Relaxed structures: ReGaSi

In ReGaSi, a fraction x of the Re atoms was replaced by Mn. Every composition used one cell of 12 atoms with 4 of these sites, and the atoms and the lattice relaxed.

ReGaSi (P4/nmm), relaxed in SOGGA11 (VASP):
{"group": "P4/nmm", "origin": 2, "cell": {"a": 3.242, "c": 8.151}, "sites": [["Ga", "2c", 0.25, 0.25, 0.4135], ["Re", "2c", 0.25, 0.25, 0.7711], ["Si", "2c", 0.25, 0.25, 0.0863]]}

ReGaSi (P4/nmm), relaxed in HISS (our DFT code):
{"group": "P4/nmm", "origin": 2, "cell": {"a": 3.168, "c": 7.988}, "sites": [["Ga", "2c", 0.25, 0.25, 0.4137], ["Re", "2c", 0.25, 0.25, 0.7704], ["Si", "2c", 0.25, 0.25, 0.0853]]}

MnRe3Ga4Si4 (I4mm), relaxed in PBEsol (our DFT code):
{"group": "I4mm", "cell": {"a": 4.456, "c": 15.987}, "sites": [["Ga", "2a", 0, 0, 0.0413], ["Ga", "2a", 0, 0, 0.543], ["Ga", "4b", 0, 0.5, 0.455], ["Mn", "2a", 0, 0, 0.863], ["Re", "2a", 0, 0, 0.3656], ["Re", "4b", 0, 0.5, 0.1353], ["Si", "2a", 0, 0, 0.2076], ["Si", "2a", 0, 0, 0.7111], ["Si", "4b", 0, 0.5, 0.2937]]}

MnRe3Ga4Si4 (I4mm), relaxed in SOGGA11 (VASP):
{"group": "I4mm", "cell": {"a": 4.555, "c": 16.258}, "sites": [["Ga", "2a", 0, 0, 0.0424], ["Ga", "2a", 0, 0, 0.5438], ["Ga", "4b", 0, 0.5, 0.4552], ["Mn", "2a", 0, 0, 0.8623], ["Re", "2a", 0, 0, 0.3646], ["Re", "4b", 0, 0.5, 0.136], ["Si", "2a", 0, 0, 0.2066], ["Si", "2a", 0, 0, 0.71], ["Si", "4b", 0, 0.5, 0.2939]]}

MnRe3Ga4Si4 (I4mm), relaxed in HISS (our DFT code):
{"group": "I4mm", "cell": {"a": 4.442, "c": 15.92}, "sites": [["Ga", "2a", 0, 0, 0.0424], ["Ga", "2a", 0, 0, 0.5427], ["Ga", "4b", 0, 0.5, 0.4545], ["Mn", "2a", 0, 0, 0.8635], ["Re", "2a", 0, 0, 0.3648], ["Re", "4b", 0, 0.5, 0.1361], ["Si", "2a", 0, 0, 0.2077], ["Si", "2a", 0, 0, 0.7094], ["Si", "4b", 0, 0.5, 0.2942]]}

MnReGa2Si2 (Imma), relaxed in PBEsol (our DFT code):
{"group": "Imma", "cell": {"a": 4.404, "b": 4.409, "c": 15.945}, "sites": [["Ga", "4e", 0, 0.25, 0.2956], ["Ga", "4e", 0, 0.25, 0.7941], ["Mn", "4e", 0, 0.25, 0.612], ["Re", "4e", 0, 0.25, 0.115], ["Si", "4e", 0, 0.25, 0.4596], ["Si", "4e", 0, 0.25, 0.9562]]}

MnReGa2Si2 (Imma), relaxed in SOGGA11 (VASP):
{"group": "Imma", "cell": {"a": 4.513, "b": 4.52, "c": 16.241}, "sites": [["Ga", "4e", 0, 0.25, 0.2044], ["Ga", "4e", 0, 0.25, 0.7056], ["Mn", "4e", 0, 0.25, 0.8886], ["Re", "4e", 0, 0.25, 0.3859], ["Si", "4e", 0, 0.25, 0.0406], ["Si", "4e", 0, 0.25, 0.5442]]}

MnReGa2Si2 (Imma), relaxed in HISS (our DFT code):
{"group": "Imma", "cell": {"a": 4.391, "b": 4.392, "c": 15.902}, "sites": [["Ga", "4e", 0, 0.25, 0.2953], ["Ga", "4e", 0, 0.25, 0.795], ["Mn", "4e", 0, 0.25, 0.6119], ["Re", "4e", 0, 0.25, 0.1139], ["Si", "4e", 0, 0.25, 0.4575], ["Si", "4e", 0, 0.25, 0.9561]]}

Mn3ReGa4Si4 (I4mm), relaxed in PBEsol (our DFT code):
{"group": "I4mm", "cell": {"a": 4.348, "c": 15.863}, "sites": [["Ga", "2a", 0, 0, 0.4524], ["Ga", "2a", 0, 0, 0.9511], ["Ga", "4b", 0, 0.5, 0.0442], ["Mn", "2a", 0, 0, 0.6393], ["Mn", "4b", 0, 0.5, 0.363], ["Re", "2a", 0, 0, 0.1355], ["Si", "2a", 0, 0, 0.2956], ["Si", "2a", 0, 0, 0.7923], ["Si", "4b", 0, 0.5, 0.2097]]}

Mn3ReGa4Si4 (I4mm), relaxed in SOGGA11 (VASP):
{"group": "I4mm", "cell": {"a": 4.469, "c": 16.191}, "sites": [["Ga", "2a", 0, 0, 0.4531], ["Ga", "2a", 0, 0, 0.9511], ["Ga", "4b", 0, 0.5, 0.0448], ["Mn", "2a", 0, 0, 0.6398], ["Mn", "4b", 0, 0.5, 0.362], ["Re", "2a", 0, 0, 0.1366], ["Si", "2a", 0, 0, 0.2954], ["Si", "2a", 0, 0, 0.7916], ["Si", "4b", 0, 0.5, 0.2094]]}

Mn3ReGa4Si4 (I4mm), relaxed in HISS (our DFT code):
{"group": "I4mm", "cell": {"a": 4.321, "c": 15.787}, "sites": [["Ga", "2a", 0, 0, 0.4512], ["Ga", "2a", 0, 0, 0.9511], ["Ga", "4b", 0, 0.5, 0.0443], ["Mn", "2a", 0, 0, 0.6392], ["Mn", "4b", 0, 0.5, 0.3621], ["Re", "2a", 0, 0, 0.1366], ["Si", "2a", 0, 0, 0.2962], ["Si", "2a", 0, 0, 0.795], ["Si", "4b", 0, 0.5, 0.2089]]}

MnGaSi (P4/nmm), relaxed in r2SCAN (our DFT code):
{"group": "P4/nmm", "origin": 2, "cell": {"a": 3.025, "c": 7.91}, "sites": [["Ga", "2c", 0.25, 0.25, 0.4036], ["Mn", "2c", 0.25, 0.25, 0.7765], ["Si", "2c", 0.25, 0.25, 0.0849]]}

MnGaSi (P4/nmm), relaxed in PBEsol (our DFT code):
{"group": "P4/nmm", "origin": 2, "cell": {"a": 3.023, "c": 7.911}, "sites": [["Ga", "2c", 0.25, 0.25, 0.4037], ["Mn", "2c", 0.25, 0.25, 0.7761], ["Si", "2c", 0.25, 0.25, 0.0849]]}

MnGaSi (P4/nmm), relaxed in SOGGA11 (VASP):
{"group": "P4/nmm", "origin": 2, "cell": {"a": 3.116, "c": 8.091}, "sites": [["Ga", "2c", 0.25, 0.25, 0.4033], ["Mn", "2c", 0.25, 0.25, 0.7784], ["Si", "2c", 0.25, 0.25, 0.0836]]}

MnGaSi (P4/nmm), relaxed in HISS (our DFT code):
{"group": "P4/nmm", "origin": 2, "cell": {"a": 2.991, "c": 7.865}, "sites": [["Ga", "2c", 0.25, 0.25, 0.4027], ["Mn", "2c", 0.25, 0.25, 0.7777], ["Si", "2c", 0.25, 0.25, 0.0878]]}
